Relaxed structures: amorphous Si86B14 oxynitride with 5% N

A learned potential made each cell by melting and quenching, and DFT then relaxed it at 0 K.

A cell of the glass, with its volume free (B5N3O63Si30), relaxed in r2SCAN+rVV10:
101
Lattice="11.2222 0 0 0 11.2222 0 0 0 11.2222" pbc="T T T"
Si 6.271 0.833 0.141
O 9.535 9.778 0.103
O 2.828 11.082 0.128
O 10.508 1.659 0.342
O 3.478 5.668 0.319
O 1.038 6.559 0.339
O 3.7 3.044 0.608
Si 2.554 6.963 0.732
O 7.582 1.297 0.941
O 4.753 9.49 0.945
Si 2.211 3.451 1.114
O 5.121 0.679 1.281
Si 3.915 10.834 1.307
O 7.858 8.074 1.352
Si 6.549 7.138 1.452
Si 8.907 9.28 1.483
O 1.638 2.002 1.574
Si 0.107 1.574 1.736
O 6.999 5.603 1.683
B 8.098 0.663 2.041
O 8.689 3.684 2.14
O 8.11 10.523 2.16
O 11.194 0.072 2.254
O 2.889 7.351 2.268
O 1.91 4.452 2.375
O 10.232 8.866 2.354
B 9.297 2.609 2.68
O 5.568 7.597 2.667
O 10.666 2.623 2.779
Si 7.865 4.871 2.816
O 3.271 10.799 2.778
O 8.668 1.433 3.01
Si 11.033 10.005 3.203
Si 4.165 7.063 3.27
O 4.327 5.428 3.358
O 8.851 5.965 3.483
B 1.395 4.988 3.557
O 0.156 5.532 3.645
O 1.343 9.715 3.651
B 2.265 10.743 3.695
O 6.951 4.157 3.955
O 3.393 2.781 4.284
Si 3.699 4.384 4.453
Si 10.123 6.124 4.471
O 10.063 10.263 4.476
O 2.128 0.497 4.662
O 2.206 5.029 4.672
O 3.862 7.836 4.66
O 10.285 7.687 4.861
O 6.529 6.447 5.068
O 7.82 8.742 5.098
Si 6.4 4.846 5.305
Si 9.434 9.017 5.281
Si 2.755 1.773 5.425
O 4.875 4.41 5.583
O 9.787 5.329 5.859
Si 6.996 7.664 6.017
Si 4.027 8.265 6.225
O 1.812 2.662 6.497
O 3.639 9.834 6.472
O 7.332 4.557 6.579
O 5.609 8.217 6.637
N 3.822 1.44 6.754
O 9.624 9.355 6.839
Si 8.636 5.435 7.022
O 3.112 7.191 7.06
N 8.148 7.099 7.238
O 3.223 4.491 7.476
Si 3.982 11.108 7.472
Si 3.09 2.857 7.598
Si 8.827 8.527 7.986
O 5.531 11.047 7.977
Si 3.063 5.965 8.136
O 9.113 4.672 8.328
O 7.539 9.378 8.46
O 2.946 10.898 8.723
O 1.72 5.877 9.065
O 4.329 6.292 9.088
Si 6.236 10.083 9.055
O 3.474 2.699 9.183
O 10.296 2.862 9.233
B 10.018 4.203 9.207
O 9.931 8.549 9.168
O 10.026 0.167 9.4
O 5.038 9.07 9.467
O 1.147 1.238 9.769
Si 10.773 1.514 9.965
O 10.6 5.146 10.008
Si 10.396 9.89 9.983
Si 1.956 11.057 9.981
O 0.801 9.899 10.131
O 5.662 1.888 10.323
Si 4.506 2.993 10.421
O 5.396 4.355 10.359
Si 0.909 5.404 10.403
O 6.673 10.786 10.447
Si 4.795 5.822 10.56
O 3.055 8.109 10.913
Si 4.642 8.499 10.906
O 1.404 3.994 11.037
N 5.654 7.136 11.217

A cell of the glass, with its volume free (B5N3O61Si29), relaxed in r2SCAN+rVV10:
98
Lattice="11.3631 0 0 0 11.3631 0 0 0 11.3631" pbc="T T T"
N 6.627 1.694 0.004
O 3.025 0.64 0.217
Si 0.683 3.347 0.238
O 9.293 1.121 0.254
O 2.189 2.814 0.451
Si 10.644 8.538 0.456
Si 8.101 2.173 0.605
O 2.906 9.471 0.55
O 10.022 5.744 1.006
Si 8.608 6.567 1.002
O 9.166 8.104 1.022
O 0.523 8.522 1.501
O 11.166 3.275 1.602
Si 1.943 9.224 1.843
O 8.048 2.088 2.26
O 7.692 6.219 2.255
O 1.585 10.654 2.514
O 8.38 10.691 2.693
O 2.765 8.272 2.854
O 11.137 1.182 3.066
Si 11.286 2.788 3.145
Si 7.777 0.801 3.203
O 6.198 0.661 3.572
O 1.444 3.096 3.582
Si 0.562 11.25 3.601
O 5.882 5.177 3.84
Si 7.358 5.831 3.776
O 10.757 10.202 3.988
B 2.958 7.794 4.107
Si 9.187 10.51 4.141
O 10.304 3.401 4.278
O 3.409 4.507 4.333
O 8.425 4.793 4.354
O 4.063 7.034 4.374
O 8.691 0.679 4.598
O 7.342 7.179 4.639
O 6.144 9.566 4.599
O 3.954 10.887 4.579
Si 4.577 5.539 4.711
Si 5.56 11.062 4.725
Si 2.489 3.28 4.775
O 1.396 0.235 4.936
B 9.304 3.997 5.014
O 3.379 1.964 5.073
O 2.056 8.076 5.109
O 8.667 9.368 5.149
Si 7.245 8.619 5.312
Si 2.915 0.449 5.411
O 1.695 3.555 6.146
O 5.864 0.365 6.167
O 4.928 5.398 6.285
O 9.193 3.851 6.389
Si 1.805 7.746 6.675
O 6.86 8.412 6.854
O 2.968 0.114 6.995
O 0.426 6.893 7.005
O 7.285 2.304 7.17
N 2.623 6.378 7.387
Si 6.112 1.252 7.484
O 1.887 9.124 7.504
O 4.487 9.393 7.453
B 1.24 5.903 7.568
Si 1.261 3.282 7.665
Si 8.36 3.373 7.704
Si 4.22 5.843 7.684
O 0.176 2.1 7.79
O 4.844 2.171 7.865
Si 3.103 10.125 7.875
Si 5.713 8.455 7.977
O 0.776 4.761 8.136
O 5.122 7.008 8.323
O 2.441 2.771 8.636
O 6.38 0.255 8.724
O 7.696 4.498 8.729
O 4.284 4.611 8.727
O 9.266 2.612 8.794
Si 3.996 3.042 8.906
Si 10.635 1.852 9.114
O 6.348 9.042 9.314
O 10.245 0.302 9.357
O 3.068 10.467 9.445
O 9.948 5.191 9.823
Si 6.49 10.528 9.926
Si 8.403 4.811 10.184
O 0.024 2.496 10.396
N 4.253 2.473 10.516
O 7.986 10.551 10.514
O 11.111 7.429 10.692
Si 9.466 11.159 10.705
B 5.496 2.107 10.964
Si 10.886 5.841 10.975
O 7.819 6.123 10.99
Si 3.59 10.601 10.975
O 5.214 10.612 10.957
O 0.827 4.916 11.173
B 3.105 1.962 11.318
O 8.407 3.628 11.319
O 10.471 10.048 11.3

A cell of the glass, with its volume free (B4N4O60Si30), relaxed in r2SCAN+rVV10:
98
Lattice="11.1185 0 0 0 11.1185 0 0 0 11.1185" pbc="T T T"
Si 0.885 6.23 0.012
O 10.757 7.266 0.023
O 10.429 11.067 0.029
O 4.052 1.069 0.137
Si 9.019 10.263 0.216
O 4.268 7.185 0.315
O 0.434 4.707 0.353
O 7.244 5.923 0.458
O 2.385 2.968 0.836
B 9.74 7.554 0.901
O 9.185 8.804 0.899
O 7.988 0.145 0.981
O 1.696 0.479 1.134
Si 0.095 0.689 1.247
Si 2.963 1.493 1.223
O 1.881 6.619 1.195
Si 0.991 3.581 1.379
O 8.713 3.962 1.387
N 10.901 2.358 1.517
Si 8.146 5.453 1.713
Si 3.371 6.989 1.655
O 9.307 6.591 1.79
Si 9.522 2.954 2.367
O 3.229 8.424 2.389
Si 7.627 0.553 2.489
O 10.632 11.009 2.528
O 6.143 1.124 2.668
O 3.574 1.511 2.72
O 3.829 5.812 2.708
O 1.312 4.151 2.887
O 8.614 1.758 2.96
O 7.306 5.31 3.079
O 7.826 10.254 3.232
Si 4.956 1.801 3.547
O 10.011 3.889 3.618
N 5.188 3.507 3.684
Si 2.662 8.945 3.807
O 1.328 9.85 3.836
Si 4.168 4.903 4.026
Si 0.041 10.789 4.036
Si 0.355 4.317 4.197
Si 6.534 4.509 4.265
O 3.886 9.757 4.427
O 8.816 7.965 4.482
Si 8.493 9.554 4.497
O 2.257 7.644 4.674
O 0.398 1.053 4.769
O 0.402 5.813 4.772
O 9.889 10.269 4.87
O 4.897 0.964 4.969
N 5.446 5.642 4.979
O 7.618 3.686 5.125
O 2.954 4.591 5.101
O 0.586 3.42 5.525
Si 1.037 7.084 5.55
B 9.532 7.567 5.594
O 7.414 9.756 5.64
Si 4.157 10.776 5.643
O 10.836 7.985 5.742
Si 11.106 1.998 6.02
O 2.721 0.089 6.274
O 9.498 2.112 6.273
B 4.964 5.954 6.313
Si 8.292 3.19 6.51
O 8.899 6.878 6.581
Si 3.127 4.137 6.706
O 4.788 7.228 6.739
O 3.253 2.547 6.842
N 4.988 9.965 6.891
O 1.686 6.924 7.032
Si 6.702 9.921 7.028
O 4.478 4.935 7.137
O 0.836 1.532 7.342
O 8.946 4.414 7.309
Si 2.447 1.241 7.372
O 7.051 2.71 7.42
O 1.92 4.523 7.732
O 7.414 0.035 7.757
Si 9.202 5.901 7.838
Si 5.009 8.436 7.778
O 6.642 8.598 8.004
Si 1.23 5.908 8.207
O 10.744 5.901 8.283
O 3.068 0.771 8.809
Si 6.649 2.765 8.985
O 8.272 6.283 9.105
O 5.089 2.36 9.153
O 4.212 8.244 9.211
Si 7.214 0.104 9.364
O 5.658 6.488 9.632
Si 4.428 0.978 9.693
O 6.893 4.178 9.657
O 1.679 6.303 9.711
O 5.616 10.964 9.659
O 7.541 1.643 9.767
O 8.243 10.118 9.93
Si 7.028 5.732 9.995
B 4.682 7.31 10.132

A cell of the glass, with its volume free (B5N3O63Si30), relaxed in r2SCAN+rVV10:
101
Lattice="11.1272 0 0 0 11.1272 0 0 0 11.1272" pbc="T T T"
Si 10.635 10.085 0.125
O 4.183 0.618 0.237
Si 0.217 4.222 0.155
O 3.392 5.559 0.231
Si 4.392 4.287 0.289
B 2.9 6.739 0.304
O 6.161 1.966 0.405
N 2.414 7.916 0.389
O 7.351 9.269 0.384
Si 6.077 8.298 0.528
O 0.481 2.697 0.625
O 3.46 3.06 0.709
O 6.544 6.809 0.977
O 0.882 9.958 0.973
O 9.459 10.391 1.192
Si 3.624 1.607 1.431
O 5.469 4.52 1.49
O 0.327 5.163 1.487
Si 7.947 10.103 1.647
Si 1.76 8.748 1.657
O 5.252 8.967 1.758
O 7.123 0.303 1.998
Si 6.351 1.72 2.034
O 2.184 1.292 2.087
Si 0.814 2.176 2.124
Si 5.8 5.961 2.137
O 4.338 6.668 2.466
O 10.685 1.312 2.638
O 4.801 1.602 2.561
O 0.708 7.936 2.558
B 0.607 4.794 2.8
O 2.942 9.045 2.818
Si 4.354 8.259 2.92
O 7.14 2.768 2.986
O 7.901 9.24 3.027
O 0.99 3.502 3.072
O 6.652 6.073 3.509
O 0.515 5.69 3.835
O 9.685 7.55 3.804
Si 0.152 7.276 3.897
Si 10.06 0.732 4.013
O 10.144 10.237 4
Si 9.076 9.019 4.109
O 8.52 1.105 4.308
O 5.11 8.084 4.385
Si 7.638 2.466 4.535
Si 5.945 6.717 4.846
O 10.94 1.407 5.168
O 5.004 5.489 5.333
O 0.651 8.031 5.258
O 6.293 2.174 5.406
N 8.519 3.591 5.399
O 3.291 3.904 5.718
B 3.734 5.2 5.718
O 8.63 8.944 5.671
O 7.037 6.985 6.014
O 2.94 6.232 6.147
O 1.056 10.534 6.201
O 9.666 6.484 6.422
Si 0.531 0.899 6.502
B 8.848 3.854 6.607
Si 8.444 7.595 6.551
Si 0.854 8.985 6.556
O 1.749 1.9 6.741
Si 3.015 2.847 6.924
Si 5.888 2.169 6.968
O 4.306 1.905 7.117
O 2.186 8.495 7.288
Si 3.09 7.204 7.435
O 0.709 5.048 7.475
O 6.65 0.886 7.608
Si 10.345 5.639 7.649
O 4.574 7.749 7.62
O 10.594 0.94 7.717
O 6.2 3.636 7.685
O 10.823 8.923 7.694
N 9.304 4.277 7.857
O 8.514 7.965 8.151
O 2.801 3.711 8.274
O 6.413 9.308 8.275
Si 1.833 4.929 8.666
O 2.666 6.317 8.73
O 6.299 6.275 8.682
Si 5.745 7.859 8.708
Si 6.89 10.813 8.677
Si 9.998 8.154 8.861
O 8.509 10.773 8.895
Si 6.219 4.663 8.975
O 10.478 6.597 8.957
Si 9.731 0.713 9.055
O 9.022 2.103 9.471
Si 8.945 3.703 9.469
O 4.979 4.256 9.929
O 7.503 4.261 9.854
O 6.038 0.142 9.973
O 1.24 4.643 10.122
O 10.732 0.2 10.215
O 5.304 8.122 10.251
O 10.202 8.795 10.322
O 9.895 4.324 10.598
B 5.462 0.904 10.918

A cell of the glass, with its volume free (B5N3O61Si29), relaxed in r2SCAN+rVV10:
98
Lattice="11.0266 0 0 0 11.0266 0 0 0 11.0266" pbc="T T T"
O 8.489 1.475 0.023
Si 9.358 5.326 0.275
Si 0.374 3.132 0.546
O 3.917 7.347 0.467
O 6.104 0.526 0.629
Si 4.602 10.777 0.576
O 10.079 4.019 0.841
O 10.879 1.682 1.134
O 1.675 3.802 1.218
Si 9.305 1.332 1.439
Si 7.709 7.3 1.39
O 8.954 6.265 1.539
O 6.238 6.63 1.653
Si 4.62 6.799 1.802
O 3.806 5.409 2.021
O 9.093 10.85 1.999
N 4.093 10.309 2.123
Si 2.439 4.605 2.395
O 7.985 8.509 2.407
O 8.641 2.351 2.492
B 3.594 9.119 2.838
O 4.876 1.655 2.88
O 4.33 7.956 2.878
Si 8.076 10.011 2.961
O 6.592 10.605 3.043
O 1.374 5.62 3.071
Si 5.099 0.111 3.285
O 2.924 3.451 3.386
O 5.542 3.91 3.646
O 2.52 9.172 3.67
B 8.461 2.525 3.828
Si 4.333 2.837 3.84
O 7.468 5.715 4.243
O 9.004 3.616 4.435
O 10.165 6.018 4.462
Si 0.755 6.053 4.504
O 8.621 10.092 4.502
O 7.767 1.583 4.562
Si 6.06 5.01 4.687
B 2.367 8.299 4.73
O 1.211 7.568 4.833
O 4.685 10.878 4.82
Si 8.877 5.171 4.883
O 4.853 6.061 4.864
O 3.995 2.281 5.303
Si 8.33 0.341 5.453
O 1.318 4.998 5.604
O 3.389 8.096 5.63
Si 3.808 0.769 5.927
O 6.332 4.166 6.038
O 9.687 0.905 6.129
Si 4.275 6.855 6.159
N 2.363 0.12 6.291
O 8.687 5.187 6.512
O 7.316 10.991 6.678
O 5.634 7.319 6.917
O 3.375 5.814 7.031
Si 7.529 4.21 7.11
Si 1.941 5.043 7.098
O 4.851 0.974 7.237
O 8.157 2.741 7.339
Si 9.528 1.884 7.405
O 10.787 2.838 7.584
Si 6.05 0.046 7.666
B 6.213 8.252 7.719
O 2.191 3.597 7.8
Si 1.822 10.798 7.791
O 0.818 5.808 8.003
N 5.531 9.513 8.036
O 0.473 9.836 7.977
O 7.417 7.971 8.285
O 6.823 4.693 8.448
Si 1.085 2.643 8.519
O 9.317 0.91 8.684
O 1.453 1.109 8.676
B 0.097 8.824 8.787
O 2.899 10.055 8.78
O 3.957 7.613 8.978
O 9.796 8.516 8.998
O 6.601 0.956 9.141
Si 4.19 9.215 9.076
O 0.992 7.992 9.432
Si 0.854 6.376 9.52
Si 8.296 8.537 9.525
Si 8.203 0.581 9.758
O 0.684 3.156 9.998
Si 6.45 4.615 9.993
O 8.006 10.059 9.982
O 2.303 5.843 10.113
Si 3.8 6.497 10.138
O 5.088 5.488 10.157
O 10.496 5.981 10.307
Si 5.627 1.587 10.499
O 5.987 3.123 10.49
O 4.077 1.076 10.631
O 4.703 9.56 10.577
O 7.878 4.936 10.697
O 7.832 7.729 10.843
